Relaxed structures from a DFT study of the reaction SiHCl(g) → SiHCl* (addition to dangling bonds; the Si atom bridges the two sites) at the two atoms of one dimer (bare Ge and bare Ge) on otherwise H-covered Si(001)-2×1

They can include metastable forms and reference structures, such as a clean host or a free molecule. Learned potentials proposed many of the starting structures, and made any amorphous part.

A slab (ClGe2H47Si111), relaxed in r2SCAN+rVV10 with the first 64 atoms held:
161
Lattice="15.3748 0 0 0 15.3748 0 0 0 27.5" pbc="T T F"
H 1.922 0.789 6
H 5.766 0.789 6
H 9.609 0.789 6
H 13.453 0.789 6
H 1.922 3.055 6
H 5.766 3.055 6
H 9.609 3.055 6
H 13.453 3.055 6
H 1.922 4.633 6
H 5.766 4.633 6
H 9.609 4.633 6
H 13.453 4.633 6
H 1.922 6.899 6
H 5.766 6.899 6
H 9.609 6.899 6
H 13.453 6.899 6
H 1.922 8.476 6
H 5.766 8.476 6
H 9.609 8.476 6
H 13.453 8.476 6
H 1.922 10.742 6
H 5.766 10.742 6
H 9.609 10.742 6
H 13.453 10.742 6
H 1.922 12.32 6
H 5.766 12.32 6
H 9.609 12.32 6
H 13.453 12.32 6
H 1.922 14.586 6
H 5.766 14.586 6
H 9.609 14.586 6
H 13.453 14.586 6
Si 1.922 1.922 6.968
Si 5.766 1.922 6.968
Si 9.609 1.922 6.968
Si 13.453 1.922 6.968
Si 1.922 5.766 6.968
Si 5.766 5.766 6.968
Si 9.609 5.766 6.968
Si 13.453 5.766 6.968
Si 1.922 9.609 6.968
Si 5.766 9.609 6.968
Si 9.609 9.609 6.968
Si 13.453 9.609 6.968
Si 1.922 13.453 6.968
Si 5.766 13.453 6.968
Si 9.609 13.453 6.968
Si 13.453 13.453 6.968
Si 0 1.922 8.327
Si 3.844 1.922 8.327
Si 7.687 1.922 8.327
Si 11.531 1.922 8.327
Si 0 5.766 8.327
Si 3.844 5.766 8.327
Si 7.687 5.766 8.327
Si 11.531 5.766 8.327
Si 0 9.609 8.327
Si 3.844 9.609 8.327
Si 7.687 9.609 8.327
Si 11.531 9.609 8.327
Si 0 13.453 8.327
Si 3.844 13.453 8.327
Si 7.687 13.453 8.327
Si 11.531 13.453 8.327
Si 3.877 0 9.685
Si 7.656 0 9.684
Si 11.566 -0.001 9.682
Si 15.343 0 9.683
Si 3.875 3.844 9.684
Si 7.657 3.845 9.686
Si 11.565 3.844 9.684
Si 15.34 3.844 9.684
Si 3.875 7.687 9.685
Si 7.656 7.687 9.684
Si 11.566 7.686 9.685
Si 15.338 7.687 9.685
Si 3.874 11.532 9.681
Si 7.658 11.53 9.685
Si 11.566 11.532 9.682
Si 15.339 11.531 9.684
Si 1.922 0 10.958
Si 9.612 -0.001 10.955
Si 1.921 3.843 10.958
Si 9.611 3.849 10.964
Si 1.919 7.687 10.958
Si 9.609 7.687 10.96
Si 1.92 11.533 10.956
Si 9.615 11.53 10.96
Si 5.766 0 11.126
Si 5.766 3.84 11.124
Si 13.451 3.845 11.127
Si 5.767 7.686 11.124
Si 13.451 7.687 11.131
Si 5.763 11.537 11.119
Si 13.451 11.528 11.127
Si 13.455 15.373 11.124
Si 1.922 1.922 12.275
Si 9.618 1.92 12.27
Si 1.918 5.765 12.275
Si 9.646 5.775 12.287
Si 1.914 9.611 12.271
Si 9.648 9.605 12.275
Si 1.921 13.453 12.274
Si 9.615 13.453 12.273
Si 5.768 1.922 12.53
Si 13.453 1.919 12.522
Si 5.757 5.763 12.528
Si 13.428 5.762 12.53
Si 5.754 9.613 12.515
Si 13.426 9.61 12.531
Si 5.767 13.453 12.529
Si 13.451 13.452 12.524
Si 7.8 5.706 13.75
Si 7.8 9.661 13.721
Si 0.108 1.921 13.765
Si 3.735 1.922 13.769
Si 7.805 1.915 13.76
Si 11.427 1.921 13.766
Si 0.094 5.76 13.756
Si 3.729 5.762 13.777
Si 11.423 5.835 13.817
Si 11.418 9.532 13.815
Si 0.093 9.614 13.755
Si 3.728 9.613 13.766
Si 11.424 13.447 13.769
Si 0.107 13.453 13.766
Si 3.734 13.453 13.768
Si 7.801 13.459 13.766
Ge 8.566 7.705 14.931
Si 0.716 -0.001 14.986
Si 3.124 0 14.988
Si 8.414 0 14.987
Si 0.71 3.845 14.985
Si 3.119 3.84 14.993
Si 8.44 3.817 14.994
Si 10.848 3.858 14.97
Si 0.687 7.687 14.969
Si 3.093 7.691 14.976
Si 0.711 11.528 14.984
Si 3.12 11.533 14.987
Si 8.429 11.542 14.98
Si 10.839 11.508 14.97
Si 10.822 15.373 14.984
Ge 11.117 7.681 15.423
H 0.182 0 16.38
H 3.66 0 16.382
H 7.873 0.004 16.379
H 11.354 0.001 16.379
H 0.175 3.845 16.379
H 3.653 3.841 16.387
H 7.89 3.813 16.38
H 11.361 3.831 16.374
H 0.169 7.688 16.37
H 3.58 7.702 16.388
Si 6.827 7.769 16.417
H 0.178 11.527 16.379
H 3.659 11.525 16.381
H 7.869 11.504 16.367
H 11.346 11.536 16.375
H 5.883 8.9 16.62
Cl 6.064 6.197 17.457

A slab (ClGe2H47Si111), relaxed in r2SCAN+rVV10 with the first 64 atoms held:
161
Lattice="15.3748 0 0 0 15.3748 0 0 0 27.5" pbc="T T F"
H 1.922 0.789 6
H 5.766 0.789 6
H 9.609 0.789 6
H 13.453 0.789 6
H 1.922 3.055 6
H 5.766 3.055 6
H 9.609 3.055 6
H 13.453 3.055 6
H 1.922 4.633 6
H 5.766 4.633 6
H 9.609 4.633 6
H 13.453 4.633 6
H 1.922 6.899 6
H 5.766 6.899 6
H 9.609 6.899 6
H 13.453 6.899 6
H 1.922 8.476 6
H 5.766 8.476 6
H 9.609 8.476 6
H 13.453 8.476 6
H 1.922 10.742 6
H 5.766 10.742 6
H 9.609 10.742 6
H 13.453 10.742 6
H 1.922 12.32 6
H 5.766 12.32 6
H 9.609 12.32 6
H 13.453 12.32 6
H 1.922 14.586 6
H 5.766 14.586 6
H 9.609 14.586 6
H 13.453 14.586 6
Si 1.922 1.922 6.968
Si 5.766 1.922 6.968
Si 9.609 1.922 6.968
Si 13.453 1.922 6.968
Si 1.922 5.766 6.968
Si 5.766 5.766 6.968
Si 9.609 5.766 6.968
Si 13.453 5.766 6.968
Si 1.922 9.609 6.968
Si 5.766 9.609 6.968
Si 9.609 9.609 6.968
Si 13.453 9.609 6.968
Si 1.922 13.453 6.968
Si 5.766 13.453 6.968
Si 9.609 13.453 6.968
Si 13.453 13.453 6.968
Si 0 1.922 8.327
Si 3.844 1.922 8.327
Si 7.687 1.922 8.327
Si 11.531 1.922 8.327
Si 0 5.766 8.327
Si 3.844 5.766 8.327
Si 7.687 5.766 8.327
Si 11.531 5.766 8.327
Si 0 9.609 8.327
Si 3.844 9.609 8.327
Si 7.687 9.609 8.327
Si 11.531 9.609 8.327
Si 0 13.453 8.327
Si 3.844 13.453 8.327
Si 7.687 13.453 8.327
Si 11.531 13.453 8.327
Si 3.876 0 9.683
Si 7.654 0 9.683
Si 11.564 0 9.683
Si 15.343 0 9.683
Si 3.875 3.843 9.683
Si 7.652 3.842 9.679
Si 11.567 3.842 9.679
Si 15.343 3.843 9.683
Si 3.88 7.687 9.689
Si 7.661 7.687 9.692
Si 11.558 7.687 9.692
Si 15.338 7.687 9.689
Si 3.874 11.532 9.681
Si 7.653 11.533 9.68
Si 11.566 11.533 9.68
Si 15.345 11.532 9.681
Si 9.609 3.838 10.944
Si 9.609 11.533 10.948
Si 1.922 0.001 10.958
Si 9.609 -0.001 10.956
Si 1.922 3.844 10.959
Si 1.922 7.687 10.96
Si 9.609 7.685 10.983
Si 1.922 11.531 10.959
Si 5.765 0.001 11.124
Si 13.454 0.001 11.124
Si 5.764 3.841 11.122
Si 13.454 3.842 11.122
Si 5.772 7.687 11.135
Si 13.447 7.687 11.135
Si 5.763 11.536 11.119
Si 13.456 11.536 11.119
Si 1.922 1.922 12.274
Si 9.609 1.922 12.266
Si 9.609 5.746 12.282
Si 1.922 5.766 12.277
Si 1.922 9.61 12.275
Si 9.61 9.622 12.283
Si 1.922 13.453 12.274
Si 9.609 13.451 12.268
Si 5.764 1.922 12.526
Si 13.454 1.922 12.526
Si 5.766 5.756 12.533
Si 13.452 5.756 12.533
Si 5.76 9.622 12.525
Si 13.458 9.622 12.525
Si 5.764 13.454 12.525
Si 13.455 13.454 12.525
Si 0.109 1.922 13.768
Si 3.734 1.923 13.768
Si 7.798 1.916 13.76
Si 11.42 1.916 13.76
Si 7.801 5.705 13.772
Si 11.417 5.707 13.772
Si 0.109 5.764 13.772
Si 3.734 5.764 13.772
Si 0.11 9.611 13.77
Si 3.734 9.611 13.77
Si 7.792 9.667 13.762
Si 11.427 9.666 13.762
Si 0.11 13.454 13.768
Si 3.734 13.454 13.768
Si 7.797 13.461 13.761
Si 11.422 13.461 13.761
Si 0.718 0.001 14.987
Si 3.126 0.001 14.987
Si 8.406 0.001 14.981
Si 10.813 0.001 14.981
Si 0.718 3.842 14.99
Si 3.126 3.842 14.99
Si 8.406 3.807 15.017
Si 10.813 3.807 15.017
Si 0.717 7.688 14.989
Si 3.127 7.688 14.989
Ge 8.252 7.689 14.99
Ge 10.973 7.69 14.994
Si 0.718 11.533 14.989
Si 3.126 11.533 14.989
Si 8.406 11.562 15.006
Si 10.813 11.562 15.006
H 0.182 0 16.381
H 3.661 0 16.381
H 7.867 0.001 16.373
H 11.352 0.002 16.373
H 0.181 3.84 16.384
H 3.662 3.841 16.384
H 7.847 3.796 16.4
H 11.372 3.797 16.399
H 0.183 7.689 16.383
H 3.661 7.689 16.383
H 0.181 11.534 16.383
H 3.662 11.534 16.383
H 7.86 11.561 16.396
H 11.36 11.562 16.396
Si 9.608 7.78 16.888
H 9.614 9.06 17.638
Cl 9.619 6.199 18.199

A slab (ClGe2H47Si111), relaxed in r2SCAN+rVV10 with the first 64 atoms held:
161
Lattice="15.3748 0 0 0 15.3748 0 0 0 27.5" pbc="T T F"
H 1.922 0.789 6
H 5.766 0.789 6
H 9.609 0.789 6
H 13.453 0.789 6
H 1.922 3.055 6
H 5.766 3.055 6
H 9.609 3.055 6
H 13.453 3.055 6
H 1.922 4.633 6
H 5.766 4.633 6
H 9.609 4.633 6
H 13.453 4.633 6
H 1.922 6.899 6
H 5.766 6.899 6
H 9.609 6.899 6
H 13.453 6.899 6
H 1.922 8.476 6
H 5.766 8.476 6
H 9.609 8.476 6
H 13.453 8.476 6
H 1.922 10.742 6
H 5.766 10.742 6
H 9.609 10.742 6
H 13.453 10.742 6
H 1.922 12.32 6
H 5.766 12.32 6
H 9.609 12.32 6
H 13.453 12.32 6
H 1.922 14.586 6
H 5.766 14.586 6
H 9.609 14.586 6
H 13.453 14.586 6
Si 1.922 1.922 6.968
Si 5.766 1.922 6.968
Si 9.609 1.922 6.968
Si 13.453 1.922 6.968
Si 1.922 5.766 6.968
Si 5.766 5.766 6.968
Si 9.609 5.766 6.968
Si 13.453 5.766 6.968
Si 1.922 9.609 6.968
Si 5.766 9.609 6.968
Si 9.609 9.609 6.968
Si 13.453 9.609 6.968
Si 1.922 13.453 6.968
Si 5.766 13.453 6.968
Si 9.609 13.453 6.968
Si 13.453 13.453 6.968
Si 0 1.922 8.327
Si 3.844 1.922 8.327
Si 7.687 1.922 8.327
Si 11.531 1.922 8.327
Si 0 5.766 8.327
Si 3.844 5.766 8.327
Si 7.687 5.766 8.327
Si 11.531 5.766 8.327
Si 0 9.609 8.327
Si 3.844 9.609 8.327
Si 7.687 9.609 8.327
Si 11.531 9.609 8.327
Si 0 13.453 8.327
Si 3.844 13.453 8.327
Si 7.687 13.453 8.327
Si 11.531 13.453 8.327
Si 3.876 0 9.683
Si 7.654 0 9.683
Si 11.564 0 9.683
Si 15.343 0 9.683
Si 3.874 3.842 9.681
Si 7.653 3.842 9.68
Si 11.566 3.842 9.68
Si 15.345 3.842 9.681
Si 3.88 7.688 9.689
Si 7.661 7.688 9.692
Si 11.558 7.688 9.692
Si 15.339 7.688 9.689
Si 3.875 11.531 9.683
Si 7.652 11.533 9.679
Si 11.567 11.533 9.679
Si 15.343 11.531 9.683
Si 9.61 3.842 10.948
Si 9.609 11.537 10.944
Si 1.922 -0.001 10.958
Si 9.609 0.001 10.956
Si 1.922 3.843 10.959
Si 1.922 7.687 10.96
Si 9.609 7.69 10.983
Si 1.922 11.53 10.959
Si 5.765 -0.001 11.124
Si 13.454 -0.001 11.124
Si 5.763 3.838 11.119
Si 13.456 3.838 11.119
Si 5.772 7.688 11.135
Si 13.447 7.688 11.135
Si 5.764 11.533 11.122
Si 13.454 11.533 11.122
Si 1.922 1.921 12.274
Si 9.609 1.924 12.268
Si 1.922 5.765 12.275
Si 9.61 5.753 12.283
Si 1.922 9.609 12.277
Si 9.61 9.629 12.281
Si 1.922 13.452 12.274
Si 9.609 13.453 12.266
Si 5.764 1.921 12.525
Si 13.455 1.921 12.525
Si 5.76 5.753 12.525
Si 13.458 5.753 12.525
Si 5.766 9.618 12.533
Si 13.453 9.618 12.533
Si 5.764 13.453 12.526
Si 13.454 13.453 12.526
Si 0.11 1.921 13.768
Si 3.734 1.921 13.768
Si 7.797 1.914 13.761
Si 11.422 1.914 13.761
Si 7.792 5.708 13.762
Si 11.427 5.709 13.762
Si 0.11 5.763 13.77
Si 3.734 5.763 13.77
Si 0.109 9.61 13.772
Si 3.734 9.61 13.772
Si 7.802 9.669 13.771
Si 11.417 9.668 13.772
Si 0.11 13.452 13.768
Si 3.734 13.452 13.768
Si 7.799 13.459 13.76
Si 11.42 13.459 13.76
Si 0.718 -0.001 14.987
Si 3.126 -0.001 14.987
Si 8.406 -0.001 14.981
Si 10.813 -0.001 14.981
Si 0.718 3.841 14.989
Si 3.126 3.841 14.989
Si 8.406 3.813 15.007
Si 10.813 3.813 15.006
Si 0.717 7.687 14.989
Si 3.127 7.687 14.989
Ge 8.254 7.685 14.989
Ge 10.973 7.685 14.993
Si 0.718 11.532 14.99
Si 3.126 11.532 14.99
Si 8.406 11.568 15.017
Si 10.813 11.567 15.017
H 0.182 0 16.381
H 3.662 0 16.381
H 11.352 -0.001 16.373
H 0.182 3.84 16.383
H 3.662 3.841 16.383
H 7.86 3.813 16.396
H 11.36 3.814 16.396
H 0.183 7.685 16.383
H 3.661 7.686 16.383
H 0.182 11.534 16.384
H 3.662 11.534 16.384
H 7.847 11.578 16.399
H 11.372 11.579 16.4
H 7.867 15.373 16.373
Si 9.61 7.596 16.888
H 9.616 6.316 17.639
Cl 9.625 9.178 18.197
